Relaxed structures from a DFT study of SiBr2Cl2 adsorbed on Si-terminated NbSi2(10-12)

They can include metastable forms and reference structures, such as a clean host or a free molecule. Learned potentials proposed many of the starting structures, and made any amorphous part.

A slab (Br2Cl2Nb27Si61), relaxed in rev-vdW-DF2 with the first 45 atoms held:
92
Lattice="14.3393 0 0 -4.658 10.7008 0 0 0 27.5" pbc="T T F"
Si 10.837 1.617 6
Si 6.56 2.243 6.037
Si -0.275 5.184 6
Si 9.787 5.81 6.037
Si 2.952 8.751 6
Si -1.325 9.377 6.037
Si 13.782 0.504 6.487
Si 2.67 4.071 6.487
Si 5.897 7.638 6.487
Nb 8.364 0.541 6.881
Si 4.105 1.081 6.863
Nb 11.592 4.108 6.881
Si 7.332 4.648 6.863
Nb 0.479 7.674 6.881
Si 10.559 8.215 6.863
Nb 0.284 2.986 7.313
Nb 3.511 6.553 7.313
Nb 6.738 10.12 7.313
Nb 1.702 0.082 7.744
Nb 4.929 3.648 7.744
Nb 8.156 7.215 7.744
Si 9.119 3.031 7.763
Si -1.993 6.598 7.763
Si 1.234 10.165 7.763
Si 12.238 1.901 8.138
Si 1.126 5.468 8.138
Si 4.353 9.035 8.138
Si 6.803 2.023 8.588
Si 2.526 2.649 8.626
Si 10.03 5.59 8.588
Si 5.753 6.216 8.626
Si -1.082 9.157 8.588
Si 8.981 9.783 8.626
Si 9.748 0.911 9.076
Si -1.364 4.478 9.076
Si 1.863 8.045 9.076
Nb 4.331 0.947 9.47
Si 0.071 1.487 9.451
Nb 7.558 4.514 9.47
Si 3.298 5.054 9.451
Nb 10.785 8.081 9.47
Si 6.525 8.621 9.451
Nb 10.589 3.393 9.901
Nb -0.523 6.96 9.901
Nb 2.704 10.526 9.901
Nb 12.006 0.494 10.31
Si 5.088 3.424 10.325
Nb 0.893 4.062 10.309
Si 8.311 6.991 10.324
Nb 4.121 7.627 10.307
Si -2.801 10.557 10.324
Si 8.22 2.305 10.713
Si 11.448 5.871 10.712
Si 0.335 9.438 10.712
Si 2.72 2.426 11.243
Si 12.836 3.07 11.182
Si 1.722 6.636 11.18
Si 4.95 10.203 11.184
Si 5.952 5.997 11.256
Si 9.179 9.564 11.258
Si 5.707 1.326 11.715
Si 8.934 4.893 11.71
Si -2.176 8.459 11.71
Nb 0.31 1.384 12.036
Nb 3.535 4.95 12.03
Nb 6.762 8.516 12.036
Si 10.463 1.899 12.214
Si -0.649 5.468 12.215
Si 2.575 9.037 12.215
Nb 3.357 0.204 12.411
Nb 6.582 3.771 12.415
Nb 9.812 7.337 12.411
Si 12.268 0.226 12.947
Nb 7.967 0.885 12.866
Si 1.161 3.798 12.944
Nb 11.193 4.454 12.866
Si 4.374 7.355 12.942
Nb 0.082 8.021 12.868
Si 4.176 2.643 13.196
Si 7.432 6.208 13.208
Si -3.681 9.771 13.209
Si 12.814 2.603 13.576
Si 8.925 3.292 13.601
Si 1.712 6.177 13.577
Si -2.191 6.863 13.606
Si 4.918 9.723 13.579
Si 1.035 10.431 13.611
Br 6.15 3.268 16.442
Cl 2.832 4.279 16.587
Br 5.249 6.771 16.567
Si 4.713 4.739 17.248
Cl 4.731 4.68 19.286

A slab (Br2Cl2Nb27Si61), relaxed in rev-vdW-DF2 with the first 45 atoms held:
92
Lattice="14.3393 0 0 -4.658 10.7008 0 0 0 27.5" pbc="T T F"
Si 10.837 1.617 6
Si 6.56 2.243 6.037
Si -0.275 5.184 6
Si 9.787 5.81 6.037
Si 2.952 8.751 6
Si -1.325 9.377 6.037
Si 13.782 0.504 6.487
Si 2.67 4.071 6.487
Si 5.897 7.638 6.487
Nb 8.364 0.541 6.881
Si 4.105 1.081 6.863
Nb 11.592 4.108 6.881
Si 7.332 4.648 6.863
Nb 0.479 7.674 6.881
Si 10.559 8.215 6.863
Nb 0.284 2.986 7.313
Nb 3.511 6.553 7.313
Nb 6.738 10.12 7.313
Nb 1.702 0.082 7.744
Nb 4.929 3.648 7.744
Nb 8.156 7.215 7.744
Si 9.119 3.031 7.763
Si -1.993 6.598 7.763
Si 1.234 10.165 7.763
Si 12.238 1.901 8.138
Si 1.126 5.468 8.138
Si 4.353 9.035 8.138
Si 6.803 2.023 8.588
Si 2.526 2.649 8.626
Si 10.03 5.59 8.588
Si 5.753 6.216 8.626
Si -1.082 9.157 8.588
Si 8.981 9.783 8.626
Si 9.748 0.911 9.076
Si -1.364 4.478 9.076
Si 1.863 8.045 9.076
Nb 4.331 0.947 9.47
Si 0.071 1.487 9.451
Nb 7.558 4.514 9.47
Si 3.298 5.054 9.451
Nb 10.785 8.081 9.47
Si 6.525 8.621 9.451
Nb 10.589 3.393 9.901
Nb -0.523 6.96 9.901
Nb 2.704 10.526 9.901
Nb 12.006 0.494 10.309
Si 5.085 3.424 10.323
Nb 0.894 4.061 10.311
Si 8.312 6.991 10.323
Nb 4.121 7.628 10.308
Si -2.8 10.559 10.323
Si 8.221 2.303 10.712
Si 11.448 5.871 10.712
Si 0.335 9.438 10.712
Si 12.835 3.07 11.183
Si 1.723 6.636 11.178
Si 4.95 10.201 11.178
Si 2.727 2.431 11.257
Si 5.952 5.999 11.257
Si 9.18 9.565 11.256
Si 5.708 1.326 11.71
Si 8.936 4.892 11.709
Si -2.177 8.46 11.71
Nb 0.31 1.384 12.036
Nb 3.538 4.952 12.033
Nb 6.764 8.518 12.034
Si 10.461 1.903 12.216
Si -0.65 5.469 12.214
Si 2.577 9.035 12.218
Nb 3.357 0.204 12.41
Nb 6.584 3.771 12.409
Nb 9.811 7.338 12.41
Si 12.267 0.228 12.946
Nb 7.967 0.888 12.866
Si 1.158 3.795 12.948
Nb 11.194 4.454 12.867
Si 4.378 7.366 12.943
Nb 0.082 8.02 12.866
Si 4.203 2.639 13.209
Si 7.433 6.204 13.206
Si -3.683 9.772 13.208
Si 12.812 2.602 13.578
Si 8.918 3.299 13.608
Si 1.704 6.172 13.573
Si -2.191 6.863 13.607
Si 4.939 9.746 13.574
Si 1.033 10.433 13.607
Br 3.621 5.007 16.559
Cl 6.135 7.395 16.568
Br 2.868 8.547 16.688
Si 4.28 6.975 17.322
Cl 4.385 6.915 19.357

A slab (Br2Cl2Nb27Si61), relaxed in rev-vdW-DF2 with the first 45 atoms held:
92
Lattice="14.3393 0 0 -4.658 10.7008 0 0 0 27.5" pbc="T T F"
Si 10.837 1.617 6
Si 6.56 2.243 6.037
Si -0.275 5.184 6
Si 9.787 5.81 6.037
Si 2.952 8.751 6
Si -1.325 9.377 6.037
Si 13.782 0.504 6.487
Si 2.67 4.071 6.487
Si 5.897 7.638 6.487
Nb 8.364 0.541 6.881
Si 4.105 1.081 6.863
Nb 11.592 4.108 6.881
Si 7.332 4.648 6.863
Nb 0.479 7.674 6.881
Si 10.559 8.215 6.863
Nb 0.284 2.986 7.313
Nb 3.511 6.553 7.313
Nb 6.738 10.12 7.313
Nb 1.702 0.082 7.744
Nb 4.929 3.648 7.744
Nb 8.156 7.215 7.744
Si 9.119 3.031 7.763
Si -1.993 6.598 7.763
Si 1.234 10.165 7.763
Si 12.238 1.901 8.138
Si 1.126 5.468 8.138
Si 4.353 9.035 8.138
Si 6.803 2.023 8.588
Si 2.526 2.649 8.626
Si 10.03 5.59 8.588
Si 5.753 6.216 8.626
Si -1.082 9.157 8.588
Si 8.981 9.783 8.626
Si 9.748 0.911 9.076
Si -1.364 4.478 9.076
Si 1.863 8.045 9.076
Nb 4.331 0.947 9.47
Si 0.071 1.487 9.451
Nb 7.558 4.514 9.47
Si 3.298 5.054 9.451
Nb 10.785 8.081 9.47
Si 6.525 8.621 9.451
Nb 10.589 3.393 9.901
Nb -0.523 6.96 9.901
Nb 2.704 10.526 9.901
Nb 12.006 0.493 10.31
Si 5.085 3.424 10.323
Nb 0.894 4.061 10.307
Si 8.312 6.992 10.323
Nb 4.121 7.628 10.31
Si -2.801 10.559 10.323
Si 8.221 2.304 10.712
Si 11.448 5.871 10.712
Si 0.336 9.437 10.712
Si 12.835 3.069 11.179
Si 1.723 6.633 11.176
Si 4.95 10.204 11.183
Si 2.724 2.431 11.259
Si 5.953 5.998 11.256
Si 9.18 9.565 11.258
Si 5.71 1.324 11.708
Si 8.935 4.893 11.711
Si -2.178 8.46 11.711
Nb 0.309 1.385 12.034
Nb 3.537 4.95 12.034
Nb 6.764 8.518 12.036
Si 10.462 1.902 12.216
Si -0.651 5.468 12.218
Si 2.576 9.037 12.216
Nb 3.358 0.203 12.408
Nb 6.584 3.77 12.409
Nb 9.811 7.338 12.41
Si 12.267 0.229 12.947
Nb 7.966 0.887 12.867
Si 1.151 3.803 12.939
Nb 11.194 4.454 12.866
Si 4.381 7.362 12.947
Nb 0.082 8.022 12.866
Si 4.21 2.635 13.206
Si 7.427 6.204 13.209
Si -3.681 9.774 13.21
Si 12.822 2.61 13.574
Si 8.921 3.298 13.607
Si 1.719 6.188 13.572
Si -2.193 6.865 13.608
Si 4.927 9.737 13.578
Si 1.033 10.433 13.609
Cl 1.611 1.875 16.366
Br 3.392 4.839 16.614
Br -0.222 4.802 16.701
Si 1.608 3.707 17.27
Cl 1.665 3.46 19.292

A slab (Br2Cl2Nb27Si61), relaxed in rev-vdW-DF2 with the first 45 atoms held:
92
Lattice="14.3393 0 0 -4.658 10.7008 0 0 0 27.5" pbc="T T F"
Si 10.837 1.617 6
Si 6.56 2.243 6.037
Si -0.275 5.184 6
Si 9.787 5.81 6.037
Si 2.952 8.751 6
Si -1.325 9.377 6.037
Si 13.782 0.504 6.487
Si 2.67 4.071 6.487
Si 5.897 7.638 6.487
Nb 8.364 0.541 6.881
Si 4.105 1.081 6.863
Nb 11.592 4.108 6.881
Si 7.332 4.648 6.863
Nb 0.479 7.674 6.881
Si 10.559 8.215 6.863
Nb 0.284 2.986 7.313
Nb 3.511 6.553 7.313
Nb 6.738 10.12 7.313
Nb 1.702 0.082 7.744
Nb 4.929 3.648 7.744
Nb 8.156 7.215 7.744
Si 9.119 3.031 7.763
Si -1.993 6.598 7.763
Si 1.234 10.165 7.763
Si 12.238 1.901 8.138
Si 1.126 5.468 8.138
Si 4.353 9.035 8.138
Si 6.803 2.023 8.588
Si 2.526 2.649 8.626
Si 10.03 5.59 8.588
Si 5.753 6.216 8.626
Si -1.082 9.157 8.588
Si 8.981 9.783 8.626
Si 9.748 0.911 9.076
Si -1.364 4.478 9.076
Si 1.863 8.045 9.076
Nb 4.331 0.947 9.47
Si 0.071 1.487 9.451
Nb 7.558 4.514 9.47
Si 3.298 5.054 9.451
Nb 10.785 8.081 9.47
Si 6.525 8.621 9.451
Nb 10.589 3.393 9.901
Nb -0.523 6.96 9.901
Nb 2.704 10.526 9.901
Nb 12.007 0.494 10.31
Si 5.084 3.425 10.323
Nb 0.894 4.06 10.31
Si 8.312 6.991 10.323
Nb 4.121 7.628 10.307
Si -2.8 10.559 10.323
Si 8.221 2.303 10.711
Si 11.449 5.871 10.713
Si 0.336 9.437 10.712
Si 12.836 3.07 11.183
Si 1.722 6.636 11.179
Si 4.95 10.2 11.175
Si 2.726 2.432 11.259
Si 5.95 5.999 11.259
Si 9.18 9.565 11.256
Si 5.707 1.326 11.711
Si 8.938 4.891 11.707
Si -2.177 8.46 11.71
Nb 0.31 1.384 12.036
Nb 3.537 4.952 12.033
Nb 6.763 8.517 12.035
Si 10.462 1.903 12.217
Si -0.649 5.469 12.217
Si 2.576 9.036 12.219
Nb 3.357 0.204 12.41
Nb 6.586 3.77 12.407
Nb 9.812 7.337 12.409
Si 12.266 0.229 12.947
Nb 7.967 0.889 12.866
Si 1.156 3.798 12.947
Nb 11.194 4.454 12.868
Si 4.375 7.37 12.939
Nb 0.082 8.021 12.867
Si 4.205 2.639 13.21
Si 7.439 6.203 13.204
Si -3.684 9.771 13.209
Si 12.813 2.603 13.578
Si 8.917 3.3 13.609
Si 1.715 6.181 13.576
Si -2.191 6.865 13.607
Si 4.947 9.758 13.57
Si 1.034 10.433 13.609
Br 4.849 5.306 16.385
Cl 6.533 8.328 16.587
Br 3.068 8.431 16.726
Si 4.894 7.322 17.285
Cl 5.022 7.178 19.314

A slab (Br2Cl2Nb27Si61), relaxed in rev-vdW-DF2 with the first 45 atoms held:
92
Lattice="14.3393 0 0 -4.658 10.7008 0 0 0 27.5" pbc="T T F"
Si 10.837 1.617 6
Si 6.56 2.243 6.037
Si -0.275 5.184 6
Si 9.787 5.81 6.037
Si 2.952 8.751 6
Si -1.325 9.377 6.037
Si 13.782 0.504 6.487
Si 2.67 4.071 6.487
Si 5.897 7.638 6.487
Nb 8.364 0.541 6.881
Si 4.105 1.081 6.863
Nb 11.592 4.108 6.881
Si 7.332 4.648 6.863
Nb 0.479 7.674 6.881
Si 10.559 8.215 6.863
Nb 0.284 2.986 7.313
Nb 3.511 6.553 7.313
Nb 6.738 10.12 7.313
Nb 1.702 0.082 7.744
Nb 4.929 3.648 7.744
Nb 8.156 7.215 7.744
Si 9.119 3.031 7.763
Si -1.993 6.598 7.763
Si 1.234 10.165 7.763
Si 12.238 1.901 8.138
Si 1.126 5.468 8.138
Si 4.353 9.035 8.138
Si 6.803 2.023 8.588
Si 2.526 2.649 8.626
Si 10.03 5.59 8.588
Si 5.753 6.216 8.626
Si -1.082 9.157 8.588
Si 8.981 9.783 8.626
Si 9.748 0.911 9.076
Si -1.364 4.478 9.076
Si 1.863 8.045 9.076
Nb 4.331 0.947 9.47
Si 0.071 1.487 9.451
Nb 7.558 4.514 9.47
Si 3.298 5.054 9.451
Nb 10.785 8.081 9.47
Si 6.525 8.621 9.451
Nb 10.589 3.393 9.901
Nb -0.523 6.96 9.901
Nb 2.704 10.526 9.901
Nb 12.006 0.494 10.307
Si 5.084 3.423 10.324
Nb 0.894 4.061 10.31
Si 8.315 6.99 10.324
Nb 4.12 7.628 10.309
Si -2.801 10.558 10.324
Si 8.22 2.304 10.713
Si 11.447 5.872 10.713
Si 0.336 9.438 10.712
Si 12.835 3.069 11.184
Si 5.948 5.994 11.243
Si 1.723 6.637 11.182
Si 4.949 10.203 11.18
Si 2.725 2.43 11.258
Si 9.18 9.564 11.256
Si 5.709 1.325 11.71
Si 8.933 4.893 11.715
Si -2.178 8.459 11.71
Nb 0.308 1.382 12.037
Nb 3.537 4.951 12.036
Nb 6.762 8.517 12.03
Si 10.46 1.903 12.215
Si -0.649 5.466 12.213
Si 2.577 9.035 12.214
Nb 3.358 0.203 12.41
Nb 6.584 3.771 12.411
Nb 9.809 7.338 12.415
Si 12.259 0.222 12.942
Nb 7.968 0.887 12.868
Si 1.155 3.792 12.947
Nb 11.194 4.452 12.866
Si 4.388 7.365 12.943
Nb 0.081 8.021 12.866
Si 4.205 2.638 13.209
Si 7.403 6.211 13.198
Si -3.68 9.774 13.207
Si 12.803 2.59 13.579
Si 8.921 3.296 13.611
Si 1.7 6.168 13.576
Si -2.187 6.859 13.601
Si 4.939 9.742 13.578
Si 1.036 10.43 13.606
Br 9.391 6.857 16.443
Cl 8.421 10.192 16.505
Br 5.906 7.802 16.657
Si 7.968 8.342 17.248
Cl 8.098 8.396 19.282
